Relaxed structures from a DFT study of a free-standing (010) film of 4 cation layers cut from polar orthorhombic (Pca21) Hf0.5Zr0.5O2; polar axis c, Hf and Zr in alternate planes, with 2 H2O taken up on each face per 27 Å² cell

They can include metastable forms, forms that only their symmetry keeps from distorting, and reference structures, such as a clean host or a free molecule. Many lattices were held, and may come from another functional. Learned potentials proposed many of the starting structures, and made any amorphous part.

A film (8 H, 4 Hf, 20 O and 4 Zr atoms), relaxed in r2SCAN+rVV10:
36
Lattice="5.0614 0 0 -0.0189 5.2481 0 0 0 25.6" pbc="T T F"
H 3.177 3.672 6.98
H 0.703 4.131 6.981
H 1.543 2.103 7.347
O 3.985 3.223 7.296
O 1.483 4.589 7.336
H 4.07 0.34 7.39
O 4.26 0.58 8.302
O 1.705 1.955 8.283
Zr 3.69 2.459 9.127
Hf 1.16 0.114 9.155
O 5 3.834 10.077
O 2.453 3.988 10.074
O 2.442 1.259 10.509
O 4.99 1.318 10.507
Hf 1.208 2.763 11.448
Zr 3.728 5.066 11.457
O 3.089 3.236 12.387
O 0.567 4.536 12.414
O 3.098 0.612 13.212
O 0.576 1.912 13.186
Zr 3.737 2.442 14.142
Hf 1.218 0.139 14.151
O 2.433 3.883 15.091
O 4.981 3.942 15.092
O 5.009 1.21 15.523
O 2.463 1.365 15.525
Hf 1.151 2.739 16.445
Zr 3.681 5.083 16.473
O 4.251 3.204 17.298
O 1.696 4.579 17.317
H 4.061 2.964 18.21
O 3.995 0.599 18.304
O 1.493 1.966 18.263
H 1.533 4.728 18.252
H 3.188 1.048 18.62
H 0.713 1.508 18.619

A film (8 H, 4 Hf, 20 O and 4 Zr atoms), relaxed in r2SCAN+rVV10:
36
Lattice="5.0614 0 0 -0.0189 5.2481 0 0 0 25.5" pbc="T T F"
H 2.613 3.64 6.976
H 0.114 4.208 6.977
H 3.291 0.442 7.225
H 0.773 2.099 7.201
O 3.489 3.273 7.204
O 0.976 4.578 7.235
O 0.642 1.957 8.143
O 3.163 0.626 8.16
Hf 1.241 0.137 9.043
Zr 3.755 2.489 9.02
O 5.036 3.887 9.978
O 2.488 3.984 9.985
O 5.035 1.267 10.395
O 2.487 1.357 10.398
Hf 1.232 2.785 11.35
Zr 3.758 5.089 11.363
O 3.099 3.269 12.305
O 0.578 4.548 12.331
O 3.109 0.643 13.109
O 0.587 1.925 13.08
Zr 3.758 2.464 14.048
Hf 1.238 0.161 14.058
O 2.455 3.908 14.998
O 5.003 3.963 15
O 5.032 1.232 15.428
O 2.485 1.388 15.43
Hf 1.173 2.761 16.352
Zr 3.703 5.105 16.378
O 4.273 3.227 17.206
O 1.718 4.602 17.224
H 4.085 2.991 18.118
O 4.015 0.625 18.208
O 1.513 1.988 18.171
H 1.556 4.751 18.16
H 3.206 1.074 18.522
H 0.731 1.531 18.524

A film (8 H, 4 Hf, 20 O and 4 Zr atoms), relaxed in r2SCAN+rVV10:
36
Lattice="5.0614 0 0 -0.0189 5.2481 0 0 0 25.5" pbc="T T F"
H 2.6 3.651 7.019
H 0.102 4.217 7.021
H 0.762 2.108 7.242
O 3.478 3.285 7.247
H 3.282 0.453 7.267
O 0.965 4.586 7.279
O 3.153 0.638 8.201
O 0.632 1.967 8.184
Hf 1.233 0.148 9.085
Zr 3.747 2.5 9.063
O 5.029 3.896 10.024
O 2.481 3.997 10.031
O 5.027 1.274 10.436
O 2.479 1.371 10.439
Hf 1.224 2.794 11.394
Zr 3.75 5.101 11.407
O 3.079 3.286 12.36
O 0.557 4.549 12.387
O 3.089 0.663 13.14
O 0.566 1.925 13.113
Hf 1.233 0.17 14.105
Zr 3.759 2.477 14.093
O 5.018 3.899 15.063
O 2.47 3.995 15.061
O 5.039 1.272 15.476
O 2.491 1.374 15.469
Hf 1.224 2.772 16.414
Zr 3.738 5.125 16.437
O 3.144 3.262 17.298
O 0.623 4.591 17.315
O 0.976 1.962 18.22
H 3.273 3.078 18.233
O 3.489 0.661 18.253
H 0.754 4.735 18.257
H 2.612 1.027 18.481
H 0.113 1.594 18.479

A film (8 H, 4 Hf, 20 O and 4 Zr atoms), relaxed in r2SCAN+rVV10:
36
Lattice="5.0614 0 0 -0.0189 5.2481 0 0 0 25.5" pbc="T T F"
H 4.229 3.743 6.977
H 1.64 4.134 6.981
H 3.332 0.452 7.321
H 0.805 2.087 7.292
O 3.432 3.264 7.279
O 0.867 4.619 7.317
O 0.667 1.977 8.237
O 3.181 0.633 8.253
Hf 1.238 0.148 9.13
Zr 3.754 2.504 9.102
O 5.026 3.898 10.069
O 2.478 3.997 10.074
O 5.021 1.282 10.475
O 2.474 1.365 10.479
Hf 1.222 2.793 11.436
Zr 3.747 5.102 11.448
O 3.077 3.287 12.401
O 0.555 4.55 12.428
O 3.086 0.663 13.182
O 0.564 1.925 13.155
Hf 1.231 0.17 14.147
Zr 3.757 2.477 14.134
O 5.016 3.899 15.105
O 2.469 3.996 15.103
O 5.037 1.272 15.518
O 2.489 1.374 15.511
Hf 1.223 2.772 16.456
Zr 3.736 5.125 16.479
O 3.143 3.263 17.34
O 0.622 4.591 17.358
O 3.488 0.661 18.295
O 0.975 1.963 18.263
H 3.271 3.079 18.275
H 0.753 4.735 18.299
H 2.61 1.028 18.523
H 0.113 1.594 18.522

A film (8 H, 4 Hf, 20 O and 4 Zr atoms), relaxed in r2SCAN+rVV10:
36
Lattice="5.0614 0 0 -0.0189 5.2481 0 0 0 25.7" pbc="T T F"
H 2.439 3.739 7.032
H 4.982 4.233 7.02
H 3.562 0.238 7.863
H 1.024 2.411 7.862
O 2.159 3.54 7.929
O 4.706 4.386 7.928
O 2.847 0.898 8.06
O 0.329 1.733 8.073
Hf 1.235 0.073 9.159
Zr 3.75 2.574 9.151
O 0.033 3.751 10.275
O 2.545 4.146 10.292
O 5.032 1.154 10.508
O 2.479 1.488 10.493
Hf 1.271 2.761 11.601
Zr 3.808 5.124 11.621
O 3.053 3.298 12.59
O 0.527 4.507 12.623
O 3.017 0.693 13.29
O 0.492 1.869 13.254
Hf 1.23 0.155 14.302
Zr 3.758 2.478 14.286
O 5.022 3.878 15.274
O 2.474 4.002 15.269
O 5.046 1.258 15.666
O 2.497 1.374 15.659
Hf 1.229 2.763 16.618
Zr 3.743 5.119 16.639
O 3.143 3.259 17.505
O 0.622 4.58 17.523
O 0.972 1.95 18.421
H 3.272 3.076 18.44
O 3.485 0.659 18.451
H 0.754 4.726 18.464
H 2.606 1.021 18.68
H 0.107 1.586 18.68
